Relaxed structures: R-3m Sb(0001) on P63mc MoN(11-20)

7 cells of Sb(0001) on 2 of MoN(11-20), with [5-4-10] along [0001]; the film is strained by +0.1% and −1.6% in the plane and +1.0% along its normal. The learned potential PET-MAD placed the film on the substrate, for up to three pairs of terminations. DFT then relaxed up to 6 Å on each side of the interface, with the rest of the substrate held and the rest of the film rigid, and the same atoms of each slab alone.

The interface (Mo80N80Sb56), relaxed in r2SCAN+rVV10:
216
Lattice="-11.2741 0 0 -5.6371 -9.9304 0 0 0 43.2" pbc="T T F"
N -12.723 -8.421 7.574
N -7.086 -8.421 7.574
N -9.852 -6.492 7.57
N -4.215 -6.492 7.57
N -12.67 -3.445 7.57
N -7.033 -3.445 7.57
N -9.9 -1.516 7.571
N -4.263 -1.516 7.571
Mo -14.096 -9.929 7.796
Mo -8.459 -9.929 7.796
Mo -14.098 -5.022 7.779
Mo -8.461 -5.022 7.779
Mo -11.279 -4.913 7.779
Mo -5.643 -4.913 7.779
Mo -5.642 -0.01 7.797
Mo -0.005 -0.01 7.797
Mo -11.262 -7.459 8.665
Mo -5.625 -7.459 8.665
Mo -8.445 -2.481 8.666
Mo -2.808 -2.481 8.666
N -15.509 -9.067 9.002
N -9.872 -9.067 9.002
Mo -14.09 -7.423 9.037
Mo -8.453 -7.423 9.037
N -12.631 -5.828 8.989
N -6.993 -5.828 8.989
N -9.813 -4.112 8.991
N -4.176 -4.112 8.991
Mo -11.272 -2.51 9.037
Mo -5.635 -2.51 9.037
N -7.054 -0.872 9.002
N -1.417 -0.872 9.002
Mo -14.08 -9.904 10.45
Mo -8.443 -9.904 10.45
N -12.616 -8.264 10.388
N -6.979 -8.264 10.388
N -9.994 -6.638 10.384
N -4.357 -6.638 10.384
Mo -14.101 -5.071 10.44
Mo -8.464 -5.071 10.44
Mo -11.282 -4.865 10.437
Mo -5.645 -4.865 10.437
N -12.811 -3.299 10.386
N -7.174 -3.299 10.386
N -9.799 -1.673 10.385
N -4.162 -1.673 10.385
Mo -11.26 -0.031 10.445
Mo -5.623 -0.031 10.445
Mo -14.093 -7.408 11.699
Mo -8.456 -7.408 11.699
Mo -11.275 -2.525 11.698
Mo -5.639 -2.525 11.698
N -12.655 -5.793 11.843
N -7.018 -5.793 11.843
N -9.838 -4.14 11.842
N -4.201 -4.14 11.842
N -15.463 -9.115 11.857
N -9.826 -9.115 11.857
Mo -11.275 -7.508 11.943
Mo -5.638 -7.508 11.943
Mo -8.456 -2.421 11.944
Mo -2.819 -2.421 11.944
N -7.004 -0.819 11.857
N -1.367 -0.819 11.857
Mo -11.264 -9.797 13.284
Mo -5.627 -9.797 13.284
N -12.814 -8.275 13.284
N -7.177 -8.275 13.284
N -9.818 -6.619 13.284
N -4.181 -6.619 13.284
Mo -11.299 -4.965 13.284
Mo -8.481 -4.965 13.284
Mo -5.662 -4.965 13.284
Mo -2.844 -4.965 13.284
N -12.637 -3.312 13.284
N -7 -3.312 13.284
N -9.996 -1.655 13.284
N -4.359 -1.655 13.284
Mo -8.446 -0.134 13.284
Mo -2.809 -0.134 13.284
Mo -11.264 -7.515 14.601
Mo -5.627 -7.515 14.601
Mo -8.446 -2.416 14.601
Mo -2.809 -2.416 14.601
N -15.455 -9.104 14.718
N -9.818 -9.104 14.718
N -12.637 -5.792 14.716
N -7 -5.792 14.716
N -9.818 -4.138 14.716
N -4.181 -4.138 14.716
N -7 -0.827 14.718
N -1.362 -0.827 14.718
Mo -14.083 -7.381 14.833
Mo -8.446 -7.381 14.833
Mo -11.264 -2.549 14.833
Mo -5.627 -2.549 14.833
Mo -11.302 -9.879 16.129
Mo -5.661 -9.886 16.133
N -12.674 -8.281 16.127
N -7.034 -8.276 16.127
N -10.009 -6.627 16.147
N -4.362 -6.63 16.14
Mo -14.079 -5.105 16.121
Mo -8.448 -5.107 16.144
Mo -11.26 -4.819 16.126
N -12.82 -3.308 16.144
N -7.177 -3.313 16.145
N -9.855 -1.67 16.131
N -4.213 -1.653 16.123
Mo -8.48 -0.061 16.117
Mo -2.841 -0.049 16.117
Mo -5.622 -4.835 16.173
Mo -14.069 -7.364 17.489
Mo -8.437 -7.373 17.507
N -4.125 -4.12 17.544
Mo -11.255 -2.558 17.526
Mo -5.613 -2.561 17.509
N -15.432 -9.126 17.556
N -9.805 -9.121 17.555
Mo -11.255 -7.57 17.648
Mo -5.617 -7.578 17.633
N -12.601 -5.789 17.555
N -6.986 -5.819 17.556
N -9.796 -4.139 17.575
Mo -8.433 -2.357 17.622
Mo -2.802 -2.353 17.631
N -6.99 -0.819 17.554
N -1.348 -0.813 17.561
Mo -11.239 -9.841 19.035
N -12.787 -8.312 19.031
N -7.148 -8.308 18.997
N -9.921 -6.591 18.995
N -4.281 -6.603 18.968
Mo -5.618 -4.907 18.963
N -12.75 -3.328 19.004
N -7.087 -3.341 18.966
N -9.967 -1.641 19.017
N -4.322 -1.628 19.004
Mo -5.599 -9.833 19.064
Mo -8.437 -5.052 19.061
Mo -14.076 -5.038 19.055
Mo -11.258 -4.873 19.08
Mo -8.417 -0.117 19.088
Mo -2.782 -0.1 19.056
Mo -11.222 -7.555 20.238
Mo -5.571 -7.571 20.242
N -4.107 -4.05 20.233
Mo -8.372 -2.399 20.248
N -15.399 -9.003 20.255
N -9.781 -9.018 20.288
Mo -14.03 -7.254 20.275
Mo -8.402 -7.31 20.325
N -12.579 -5.867 20.295
N -6.956 -5.899 20.288
N -9.787 -4.061 20.34
Mo -11.219 -2.636 20.295
Mo -2.797 -2.336 20.263
N -6.931 -0.954 20.261
N -1.313 -0.9 20.289
Mo -5.559 -2.686 20.361
Sb -5.038 -0.703 22.465
Sb -6.884 -8.562 22.616
Sb -9.919 -6.123 22.601
Sb -6.118 -4.261 22.663
Sb -1.811 -3.1 22.798
Sb -9.223 -1.663 22.832
Sb -13.998 -7.343 22.969
Sb -11.468 -7.936 24.225
Sb -3.642 -4.891 24.216
Sb -2.717 -0.712 24.169
Sb -15.71 -9.221 24.266
Sb -7.572 -6.335 24.272
Sb -10.693 -3.629 24.283
Sb -6.715 -2.096 24.42
Sb -13.216 -9.682 26.495
Sb -9.154 -8.265 26.489
Sb -5.148 -6.865 26.505
Sb -12.377 -5.501 26.452
Sb -8.349 -4.012 26.518
Sb -4.336 -2.591 26.488
Sb -11.574 -1.259 26.486
Sb -6.735 -8.764 28.037
Sb -13.983 -7.345 28.037
Sb -9.957 -5.927 28.037
Sb -5.93 -4.508 28.037
Sb -1.903 -3.089 28.037
Sb -9.151 -1.671 28.037
Sb -5.125 -0.252 28.037
Sb -15.601 -9.236 30.318
Sb -11.574 -7.818 30.318
Sb -7.548 -6.399 30.318
Sb -3.521 -4.98 30.318
Sb -10.769 -3.562 30.318
Sb -6.742 -2.143 30.318
Sb -2.716 -0.725 30.318
Sb -13.18 -9.715 31.825
Sb -9.153 -8.296 31.825
Sb -5.127 -6.878 31.825
Sb -12.374 -5.459 31.825
Sb -8.348 -4.04 31.825
Sb -4.322 -2.622 31.825
Sb -11.569 -1.203 31.825
Sb -6.721 -8.781 34.166
Sb -13.968 -7.362 34.166
Sb -9.942 -5.944 34.166
Sb -5.916 -4.525 34.166
Sb -1.889 -3.106 34.166
Sb -9.137 -1.688 34.166
Sb -5.11 -0.269 34.166
Sb -15.571 -9.256 35.681
Sb -11.544 -7.838 35.681
Sb -7.518 -6.419 35.681
Sb -3.491 -5 35.681
Sb -10.739 -3.582 35.681
Sb -6.712 -2.163 35.681
Sb -2.686 -0.745 35.681

The strained slab of R-3m Sb(0001) alone (Sb56), relaxed in r2SCAN+rVV10:
56
Lattice="-11.2741 0 0 -5.6371 -9.9304 0 0 0 26.88" pbc="T T F"
Sb -6.821 -8.787 6.927
Sb -14.069 -7.37 6.928
Sb -10.042 -5.951 6.928
Sb -6.015 -4.532 6.926
Sb -1.989 -3.114 6.928
Sb -9.236 -1.695 6.928
Sb -5.209 -0.276 6.929
Sb -15.671 -9.267 8.458
Sb -11.645 -7.847 8.458
Sb -7.617 -6.428 8.457
Sb -3.592 -5.011 8.458
Sb -10.839 -3.591 8.458
Sb -6.811 -2.174 8.457
Sb -2.785 -0.754 8.458
Sb -13.228 -9.762 10.785
Sb -9.202 -8.343 10.785
Sb -5.175 -6.925 10.785
Sb -12.423 -5.506 10.785
Sb -8.396 -4.087 10.785
Sb -4.37 -2.669 10.785
Sb -11.618 -1.25 10.785
Sb -6.776 -8.823 12.304
Sb -14.024 -7.404 12.304
Sb -9.997 -5.985 12.304
Sb -5.971 -4.567 12.304
Sb -1.944 -3.148 12.304
Sb -9.192 -1.73 12.304
Sb -5.165 -0.311 12.304
Sb -15.642 -9.295 14.585
Sb -11.615 -7.876 14.585
Sb -7.588 -6.458 14.585
Sb -3.562 -5.039 14.585
Sb -10.81 -3.62 14.585
Sb -6.783 -2.202 14.585
Sb -2.757 -0.783 14.585
Sb -13.221 -9.774 16.091
Sb -9.194 -8.355 16.091
Sb -5.168 -6.936 16.091
Sb -12.415 -5.518 16.091
Sb -8.389 -4.099 16.091
Sb -4.362 -2.68 16.091
Sb -11.61 -1.262 16.091
Sb -6.762 -8.84 18.433
Sb -14.009 -7.421 18.433
Sb -9.983 -6.003 18.433
Sb -5.956 -4.584 18.433
Sb -1.93 -3.165 18.433
Sb -9.177 -1.747 18.433
Sb -5.151 -0.328 18.433
Sb -15.611 -9.315 19.948
Sb -11.585 -7.896 19.948
Sb -7.558 -6.478 19.948
Sb -3.532 -5.059 19.948
Sb -10.78 -3.64 19.948
Sb -6.753 -2.222 19.948
Sb -2.727 -0.803 19.948

The interface (Mo80N80Sb56), relaxed in r2SCAN+rVV10:
216
Lattice="-11.2741 0 0 -5.6371 -9.9304 0 0 0 43.2" pbc="T T F"
N -15.461 -8.974 7.582
N -9.823 -8.974 7.582
N -12.641 -5.943 7.594
N -7.004 -5.943 7.594
N -9.821 -3.992 7.59
N -4.184 -3.992 7.59
N -7.008 -0.961 7.586
N -1.371 -0.961 7.586
Mo -11.246 -7.538 7.781
Mo -5.609 -7.538 7.781
Mo -14.059 -7.394 7.809
Mo -8.422 -7.394 7.809
Mo -11.242 -2.547 7.808
Mo -5.605 -2.547 7.808
Mo -8.424 -2.4 7.783
Mo -2.787 -2.4 7.783
Mo -11.28 -9.888 8.879
Mo -5.643 -9.888 8.879
Mo -14.087 -5.022 8.889
Mo -8.45 -5.022 8.889
Mo -11.267 -4.916 8.899
Mo -5.63 -4.916 8.899
Mo -8.462 -0.05 8.879
Mo -2.825 -0.05 8.879
N -12.726 -8.306 9.022
N -7.089 -8.306 9.022
N -9.934 -6.598 9.003
N -4.297 -6.598 9.003
N -12.751 -3.341 9.004
N -7.114 -3.341 9.004
N -9.909 -1.634 9.023
N -4.272 -1.634 9.023
N -15.43 -9.106 10.401
N -9.793 -9.106 10.401
Mo -14.098 -7.342 10.421
Mo -8.461 -7.342 10.421
N -12.633 -5.787 10.385
N -6.996 -5.787 10.385
N -9.812 -4.152 10.383
N -4.175 -4.152 10.383
Mo -11.28 -2.593 10.418
Mo -5.643 -2.593 10.418
N -6.975 -0.832 10.403
N -1.338 -0.832 10.403
Mo -11.276 -7.515 10.498
Mo -5.639 -7.515 10.498
Mo -8.46 -2.418 10.501
Mo -2.823 -2.418 10.501
Mo -11.269 -9.795 11.828
Mo -5.632 -9.795 11.828
Mo -14.084 -5.022 11.794
Mo -8.447 -5.022 11.794
Mo -11.267 -4.912 11.79
Mo -5.63 -4.912 11.79
Mo -8.45 -0.137 11.829
Mo -2.813 -0.137 11.829
N -12.809 -8.275 11.854
N -7.172 -8.275 11.854
N -9.859 -6.616 11.857
N -4.222 -6.616 11.857
N -12.674 -3.315 11.859
N -7.037 -3.315 11.859
N -9.992 -1.658 11.853
N -4.355 -1.658 11.853
Mo -11.264 -7.515 13.163
Mo -5.627 -7.515 13.163
Mo -8.446 -2.416 13.163
Mo -2.809 -2.416 13.163
N -15.455 -9.104 13.28
N -9.818 -9.104 13.28
N -12.637 -5.792 13.277
N -7 -5.792 13.277
N -9.818 -4.138 13.277
N -4.181 -4.138 13.277
N -7 -0.827 13.28
N -1.362 -0.827 13.28
Mo -14.083 -7.381 13.395
Mo -8.446 -7.381 13.395
Mo -11.264 -2.549 13.395
Mo -5.627 -2.549 13.395
N -12.637 -8.277 14.712
N -7 -8.277 14.712
N -9.996 -6.62 14.712
N -4.359 -6.62 14.712
Mo -14.083 -5.099 14.712
Mo -8.446 -5.099 14.712
Mo -11.264 -4.832 14.712
Mo -5.627 -4.832 14.712
N -12.814 -3.31 14.712
N -7.177 -3.31 14.712
N -9.818 -1.654 14.712
N -4.181 -1.654 14.712
Mo -8.481 0 14.712
Mo -5.662 0 14.712
Mo -2.844 0 14.712
Mo -0.025 0 14.712
Mo -8.446 -7.359 16.04
N -15.455 -9.107 16.136
N -9.821 -9.106 16.134
Mo -14.08 -7.349 16.058
N -12.615 -5.786 16.124
N -6.974 -5.79 16.126
N -4.158 -4.154 16.131
N -9.789 -4.143 16.129
Mo -11.264 -2.578 16.053
Mo -5.628 -2.574 16.05
N -6.984 -0.817 16.14
N -1.359 -0.831 16.134
Mo -11.271 -7.539 16.274
Mo -5.631 -7.542 16.265
Mo -8.453 -2.38 16.257
Mo -2.811 -2.392 16.275
Mo -11.283 -4.892 17.549
N -7.046 -3.317 17.546
Mo -11.279 -9.801 17.588
Mo -5.654 -9.807 17.576
N -12.822 -8.271 17.587
N -7.183 -8.275 17.555
N -9.847 -6.621 17.558
N -4.21 -6.623 17.572
Mo -14.103 -5.034 17.566
Mo -8.462 -5.045 17.572
Mo -5.65 -4.898 17.572
N -12.671 -3.313 17.582
N -10.006 -1.655 17.57
N -4.357 -1.649 17.571
Mo -8.47 -0.117 17.553
Mo -2.829 -0.117 17.567
Mo -5.657 -7.518 18.92
Mo -8.47 -2.4 18.945
N -15.447 -9.071 19.004
N -9.79 -9.075 19.002
Mo -11.28 -7.511 18.979
N -12.609 -5.811 18.997
N -6.971 -5.827 18.982
N -9.787 -4.122 18.985
N -4.159 -4.11 18.98
Mo -2.837 -2.42 18.951
N -1.366 -0.86 18.991
N -6.977 -0.845 19.005
Mo -5.641 -2.558 19.135
Mo -14.095 -7.358 19.189
Mo -8.455 -7.353 19.163
Mo -11.268 -2.57 19.173
N -7.17 -8.393 20.243
N -7.156 -3.396 20.247
Mo -8.546 -0.113 20.246
Mo -11.342 -9.776 20.25
Mo -5.713 -9.85 20.314
N -12.748 -8.349 20.324
N -9.944 -6.54 20.294
N -4.322 -6.517 20.29
Mo -14.135 -5.069 20.309
Mo -8.443 -5.086 20.332
Mo -11.284 -4.843 20.285
Mo -5.661 -4.816 20.295
N -12.775 -3.391 20.343
N -9.928 -1.558 20.287
N -4.341 -1.575 20.297
Mo -2.876 -0.152 20.317
Sb -1.338 -1.539 22.409
Sb -5.407 -8.134 22.525
Sb -4.68 -3.532 22.542
Sb -9.799 -4.327 22.609
Sb -9.737 -8.995 22.725
Sb -12.946 -6.064 22.71
Sb -6.788 -5.609 22.851
Sb -7.98 -0.492 22.928
Sb -10.541 -6.565 24.219
Sb -10.041 -2.043 24.212
Sb -14.479 -8.036 24.317
Sb -2.458 -3.808 24.277
Sb -5.529 -1.034 24.274
Sb -7.29 -9.385 24.357
Sb -16.178 -9.848 26.513
Sb -12.092 -8.537 26.46
Sb -8.101 -7.045 26.496
Sb -4.035 -5.612 26.466
Sb -11.306 -4.226 26.497
Sb -7.322 -2.782 26.484
Sb -3.246 -1.377 26.517
Sb -9.694 -8.949 28.037
Sb -5.668 -7.53 28.037
Sb -12.916 -6.112 28.037
Sb -8.889 -4.693 28.037
Sb -4.863 -3.274 28.037
Sb -12.11 -1.856 28.037
Sb -8.084 -0.437 28.037
Sb -7.286 -9.421 30.317
Sb -14.533 -8.003 30.317
Sb -10.507 -6.584 30.317
Sb -6.48 -5.165 30.317
Sb -2.454 -3.747 30.317
Sb -9.702 -2.328 30.317
Sb -5.675 -0.909 30.317
Sb -16.139 -9.9 31.824
Sb -12.113 -8.481 31.824
Sb -8.086 -7.063 31.824
Sb -4.059 -5.644 31.824
Sb -11.307 -4.225 31.824
Sb -7.281 -2.807 31.824
Sb -3.254 -1.388 31.824
Sb -9.68 -8.966 34.166
Sb -5.653 -7.547 34.166
Sb -12.901 -6.129 34.166
Sb -8.875 -4.71 34.166
Sb -4.848 -3.291 34.166
Sb -12.096 -1.873 34.166
Sb -8.069 -0.454 34.166
Sb -7.256 -9.441 35.681
Sb -14.503 -8.023 35.681
Sb -10.477 -6.604 35.681
Sb -6.45 -5.185 35.681
Sb -2.424 -3.767 35.681
Sb -9.671 -2.348 35.681
Sb -5.645 -0.929 35.681

The interface (Mo80N80Sb56), relaxed in r2SCAN+rVV10:
216
Lattice="-11.2741 0 0 -5.6371 -9.9304 0 0 0 43.2" pbc="T T F"
N -9.823 -3.999 7.14
N -4.186 -3.999 7.14
N -7.031 -0.942 7.109
N -1.393 -0.942 7.109
Mo -11.24 -2.503 7.268
Mo -5.603 -2.503 7.268
Mo -8.433 -2.4 7.25
Mo -2.796 -2.4 7.25
N -12.71 -3.398 8.385
N -7.073 -3.398 8.385
N -9.873 -1.59 8.447
N -4.236 -1.59 8.447
N -12.69 -8.374 8.546
N -7.053 -8.374 8.546
N -9.914 -6.528 8.529
N -4.277 -6.528 8.529
Mo -11.167 -4.874 8.521
Mo -5.53 -4.874 8.521
Mo -5.73 -0.061 8.525
Mo -0.093 -0.061 8.525
Mo -8.53 -4.951 8.566
Mo -2.893 -4.951 8.566
Mo -8.362 -0.081 8.552
Mo -2.725 -0.081 8.552
Mo -14.089 -7.385 9.587
Mo -8.452 -7.385 9.587
N -15.476 -9.074 9.766
N -9.838 -9.074 9.766
N -12.646 -5.821 9.77
N -7.009 -5.821 9.77
Mo -11.282 -2.515 9.829
Mo -5.645 -2.515 9.829
Mo -11.27 -7.479 9.937
Mo -5.633 -7.479 9.937
N -9.85 -4.119 9.905
N -4.212 -4.119 9.905
Mo -8.462 -2.458 9.923
Mo -2.825 -2.458 9.923
N -7.002 -0.856 9.906
N -1.365 -0.856 9.906
Mo -11.261 -9.791 11.277
Mo -5.623 -9.791 11.277
N -12.807 -8.261 11.288
N -7.17 -8.261 11.288
N -9.79 -6.657 11.279
N -4.153 -6.657 11.279
Mo -14.062 -4.999 11.268
Mo -11.268 -5.049 11.269
Mo -8.425 -4.999 11.268
Mo -5.631 -5.049 11.269
N -12.627 -3.328 11.286
N -6.99 -3.328 11.286
N -9.979 -1.654 11.288
N -4.342 -1.654 11.288
Mo -8.465 -0.09 11.304
Mo -2.827 -0.09 11.304
Mo -11.264 -7.515 12.601
Mo -5.627 -7.515 12.601
Mo -8.446 -2.416 12.601
Mo -2.809 -2.416 12.601
N -15.455 -9.104 12.719
N -9.818 -9.104 12.719
N -12.637 -5.792 12.716
N -7 -5.792 12.716
N -9.818 -4.138 12.716
N -4.181 -4.138 12.716
N -7 -0.827 12.719
N -1.362 -0.827 12.719
Mo -14.083 -7.381 12.833
Mo -8.446 -7.381 12.833
Mo -11.264 -2.549 12.833
Mo -5.627 -2.549 12.833
N -12.637 -8.277 14.15
N -7 -8.277 14.15
N -9.996 -6.62 14.15
N -4.359 -6.62 14.15
Mo -14.083 -5.099 14.15
Mo -8.446 -5.099 14.15
Mo -11.264 -4.832 14.15
Mo -5.627 -4.832 14.15
N -12.814 -3.31 14.15
N -7.177 -3.31 14.15
N -9.818 -1.654 14.15
N -4.181 -1.654 14.15
Mo -8.481 0 14.15
Mo -5.662 0 14.15
Mo -2.844 0 14.15
Mo -0.025 0 14.15
Mo -14.083 -7.381 15.468
Mo -8.446 -7.381 15.468
Mo -11.264 -2.549 15.468
Mo -5.627 -2.549 15.468
N -15.455 -9.104 15.582
N -9.818 -9.104 15.582
N -12.637 -5.792 15.585
N -7 -5.792 15.585
N -9.818 -4.138 15.585
N -4.181 -4.138 15.585
N -7 -0.827 15.582
N -1.362 -0.827 15.582
Mo -11.266 -7.502 15.732
Mo -5.626 -7.505 15.726
Mo -8.456 -2.381 15.691
Mo -2.809 -2.387 15.7
Mo -11.272 -9.801 17.026
Mo -5.626 -9.794 17.023
N -12.821 -8.271 17.017
N -7.177 -8.269 17.011
N -9.829 -6.636 17.009
N -4.196 -6.627 17.015
Mo -14.106 -5.036 17.047
Mo -11.298 -4.962 16.953
Mo -5.659 -4.934 16.972
N -12.66 -3.326 17.007
N -7.047 -3.319 16.992
N -9.999 -1.644 17.021
N -4.36 -1.641 17.008
Mo -8.467 -0.116 17.015
Mo -2.829 -0.117 17.015
Mo -8.47 -5.041 17.053
Mo -11.286 -7.521 18.4
Mo -5.65 -7.537 18.417
N -9.855 -4.126 18.398
N -4.185 -4.107 18.397
Mo -8.439 -2.436 18.375
Mo -2.804 -2.422 18.379
N -7.017 -0.848 18.401
N -1.355 -0.844 18.38
N -15.415 -9.091 18.495
N -9.793 -9.074 18.49
N -12.61 -5.798 18.453
N -6.965 -5.801 18.471
Mo -5.621 -2.544 18.513
Mo -14.082 -7.358 18.633
Mo -8.457 -7.336 18.591
Mo -11.259 -2.532 18.554
Mo -11.343 -9.854 19.709
Mo -5.716 -9.864 19.705
N -7.11 -8.356 19.73
Mo -14.129 -5.075 19.723
Mo -8.521 -5.055 19.736
N -12.732 -8.362 19.76
N -9.935 -6.544 19.753
N -4.295 -6.539 19.767
Mo -5.592 -4.83 19.841
N -7.128 -3.357 19.806
N -4.295 -1.59 19.842
Mo -2.795 -0.135 19.833
Mo -11.267 -4.817 19.881
N -12.79 -3.335 19.873
N -9.923 -1.603 19.915
Mo -8.414 -0.167 19.875
N -9.85 -4.043 21.085
N -4.084 -3.974 21.09
Mo -5.655 -2.588 21.111
N -6.95 -0.997 21.092
N -1.319 -0.899 21.091
Mo -11.27 -2.576 21.174
Mo -8.461 -2.501 21.235
Mo -2.817 -2.304 21.226
Sb -7.148 -4.762 22.432
Sb -14.732 -9.37 22.707
Sb -11.312 -6.744 22.651
Sb -7.306 -8.423 23.092
Sb -3.943 -5.611 23.248
Sb -4.598 -1.246 23.38
Sb -12.639 -2.826 23.579
Sb -9.598 -2.038 23.711
Sb -12.206 -9.108 24.169
Sb -8.894 -6.314 24.259
Sb -4.96 -7.857 24.72
Sb -5.475 -3.708 24.75
Sb -12.769 -5.396 24.774
Sb -2.343 -0.527 25.026
Sb -9.687 -8.826 27.014
Sb -13.699 -7.469 27.023
Sb -6.435 -6.007 27.004
Sb -10.46 -4.59 27.021
Sb -3.245 -3.192 27.01
Sb -7.248 -1.746 27.005
Sb -11.256 -0.338 27.029
Sb -14.477 -9.783 28.55
Sb -7.23 -8.364 28.55
Sb -11.256 -6.946 28.55
Sb -4.008 -5.527 28.55
Sb -8.035 -4.108 28.55
Sb -12.061 -2.69 28.55
Sb -4.814 -1.271 28.55
Sb -12.068 -9.31 30.831
Sb -4.821 -7.892 30.831
Sb -8.847 -6.473 30.831
Sb -12.874 -5.055 30.831
Sb -5.626 -3.636 30.831
Sb -9.653 -2.217 30.831
Sb -2.405 -0.799 30.831
Sb -9.648 -8.832 32.337
Sb -13.674 -7.413 32.337
Sb -6.426 -5.995 32.337
Sb -10.453 -4.576 32.337
Sb -3.205 -3.157 32.337
Sb -7.232 -1.739 32.337
Sb -11.258 -0.32 32.337
Sb -14.463 -9.766 34.679
Sb -7.215 -8.347 34.679
Sb -11.241 -6.928 34.679
Sb -3.994 -5.51 34.679
Sb -8.02 -4.091 34.679
Sb -12.047 -2.673 34.679
Sb -4.799 -1.254 34.679
Sb -12.038 -9.29 36.194
Sb -4.791 -7.872 36.194
Sb -8.817 -6.453 36.194
Sb -12.844 -5.035 36.194
Sb -5.596 -3.616 36.194
Sb -9.622 -2.197 36.194
Sb -2.375 -0.779 36.194
